Relaxed surfaces of Ir3S8 (R-3)

Miller indices refer to the conventional cell with roughly a = 8.0 Å, c = 10.0 Å. A slab's termination, or an adsorbate's site, needn't be the most stable one. Unless it was free, the lattice is the bulk crystal's, which may come from another functional.

A (10-11) slab with O added as an adsorbate (Ir12OS32), relaxed in RPBE with the first 23 atoms held:
45
Lattice="8.091 0 0 0 8.1925 0 0 0 25.8327" pbc="T T F"
Ir 4.059 4.489 6.292
S 2.157 5.452 6.546
S 5.598 6.004 6.468
S 7.045 1.53 6.57
S 0.893 2.212 6.577
S 4.083 3.022 7.934
S 3.105 0.023 8.104
S 7.23 4.168 8.244
S 0.002 7.252 8.161
Ir 6.139 2.096 8.734
Ir 1.968 2.062 8.78
Ir 1.991 6.158 8.816
Ir 6.099 6.199 8.815
S 4.947 0.06 9.259
S 0.915 4.126 9.44
S 0.022 0.93 9.46
S 4.057 5.068 9.463
S 2.892 2.114 11.026
S 6.015 2.946 11.012
S 1.999 7.061 11.045
S 6.933 6.224 11.053
Ir 0.002 0.045 11.677
Ir 4.044 4.152 11.656
S 6.105 1.242 12.293
S 1.153 2.083 12.307
S 2.052 5.333 12.297
S 5.201 6.172 12.276
S 3.116 0.073 13.914
S 4.031 3.272 13.892
S 8.072 7.324 13.875
S 7.186 4.145 14.062
Ir 2.024 6.234 14.544
Ir 6.027 6.193 14.521
Ir 2.08 2.13 14.552
Ir 6.01 2.111 14.584
S 4.888 0.039 15.092
S 0.917 4.173 15.244
S 4.037 5.124 15.175
S 8.07 1.155 15.332
S 3.126 2.225 16.782
S 1.732 6.935 16.812
S 5.363 2.508 16.871
S 6.454 6.392 16.87
Ir 7.95 7.977 17.061
O 6.008 1.374 17.679

A (10-11) slab with O added as an adsorbate (Ir12OS32), relaxed in RPBE with the first 23 atoms held:
45
Lattice="8.091 0 0 0 8.1925 0 0 0 25.8327" pbc="T T F"
Ir 4.059 4.489 6.292
S 2.157 5.452 6.546
S 5.598 6.004 6.468
S 7.045 1.53 6.57
S 0.893 2.212 6.577
S 4.083 3.022 7.934
S 3.105 0.023 8.104
S 7.23 4.168 8.244
S 0.002 7.252 8.161
Ir 6.139 2.096 8.734
Ir 1.968 2.062 8.78
Ir 1.991 6.158 8.816
Ir 6.099 6.199 8.815
S 4.947 0.06 9.259
S 0.915 4.126 9.44
S 0.022 0.93 9.46
S 4.057 5.068 9.463
S 2.892 2.114 11.026
S 6.015 2.946 11.012
S 1.999 7.061 11.045
S 6.933 6.224 11.053
Ir 0.002 0.045 11.677
Ir 4.044 4.152 11.656
S 6.127 1.255 12.333
S 1.154 2.088 12.316
S 2.044 5.327 12.295
S 5.204 6.154 12.29
S 8.086 7.291 13.831
S 3.128 0.085 13.875
S 4.026 3.279 13.892
S 7.196 4.135 14.107
Ir 6.046 6.229 14.508
Ir 2.049 6.26 14.489
Ir 2.077 2.134 14.585
Ir 5.99 2.1 14.624
S 4.899 0.036 15.086
S 4.042 5.191 15.198
S 0.937 4.196 15.263
S 8.074 1.081 15.381
S 3.151 1.984 16.764
S 5.091 2.649 16.775
S 6.72 6.425 16.798
S 1.906 6.987 16.813
Ir 0.03 8.119 17.286
O 7.943 0.864 18.752

A (10-11) slab with O added as an adsorbate (Ir12OS32), relaxed in RPBE with the first 23 atoms held:
45
Lattice="8.091 0 0 0 8.1925 0 0 0 25.8327" pbc="T T F"
Ir 4.059 4.489 6.292
S 2.157 5.452 6.546
S 5.598 6.004 6.468
S 7.045 1.53 6.57
S 0.893 2.212 6.577
S 4.083 3.022 7.934
S 3.105 0.023 8.104
S 7.23 4.168 8.244
S 0.002 7.252 8.161
Ir 6.139 2.096 8.734
Ir 1.968 2.062 8.78
Ir 1.991 6.158 8.816
Ir 6.099 6.199 8.815
S 4.947 0.06 9.259
S 0.915 4.126 9.44
S 0.022 0.93 9.46
S 4.057 5.068 9.463
S 2.892 2.114 11.026
S 6.015 2.946 11.012
S 1.999 7.061 11.045
S 6.933 6.224 11.053
Ir 0.002 0.045 11.677
Ir 4.044 4.152 11.656
S 6.121 1.255 12.327
S 1.151 2.081 12.285
S 2.05 5.331 12.289
S 5.206 6.163 12.283
S 3.132 0.081 13.901
S 4.03 3.276 13.9
S 8.089 7.329 13.869
S 7.205 4.15 14.061
Ir 2.064 6.229 14.522
Ir 6.05 6.196 14.525
Ir 6.017 2.116 14.587
Ir 2.084 2.151 14.578
S 4.912 0.042 15.08
S 0.942 4.186 15.239
S 4.056 5.135 15.178
S 8.081 1.171 15.381
S 3.157 1.961 16.821
S 5.252 2.681 16.771
S 1.896 6.921 16.801
S 6.557 6.41 16.864
Ir 0.009 7.919 17.043
O 2.487 2.805 17.861

A (10-11) slab with O added as an adsorbate (Ir12OS32), relaxed in RPBE with the first 23 atoms held:
45
Lattice="8.091 0 0 0 8.1925 0 0 0 25.8327" pbc="T T F"
Ir 4.059 4.489 6.292
S 2.157 5.452 6.546
S 5.598 6.004 6.468
S 7.045 1.53 6.57
S 0.893 2.212 6.577
S 4.083 3.022 7.934
S 3.105 0.023 8.104
S 7.23 4.168 8.244
S 0.002 7.252 8.161
Ir 6.139 2.096 8.734
Ir 1.968 2.062 8.78
Ir 1.991 6.158 8.816
Ir 6.099 6.199 8.815
S 4.947 0.06 9.259
S 0.915 4.126 9.44
S 0.022 0.93 9.46
S 4.057 5.068 9.463
S 2.892 2.114 11.026
S 6.015 2.946 11.012
S 1.999 7.061 11.045
S 6.933 6.224 11.053
Ir 0.002 0.045 11.677
Ir 4.044 4.152 11.656
S 6.119 1.249 12.315
S 1.15 2.087 12.301
S 2.047 5.325 12.291
S 5.204 6.167 12.283
S 3.135 0.063 13.871
S 4.027 3.27 13.872
S 8.079 7.323 13.874
S 7.163 4.144 14.07
Ir 2.073 2.139 14.546
Ir 2.054 6.228 14.537
Ir 6.034 6.201 14.522
Ir 5.995 2.106 14.586
S 4.906 0.035 15.076
S 1.007 4.16 15.231
S 4.052 5.154 15.194
S 8.048 1.193 15.393
S 3.173 1.929 16.742
O 0.719 4.099 16.689
S 5.087 2.658 16.756
S 1.9 7.007 16.795
S 6.529 6.432 16.88
Ir 8.073 7.939 17.039
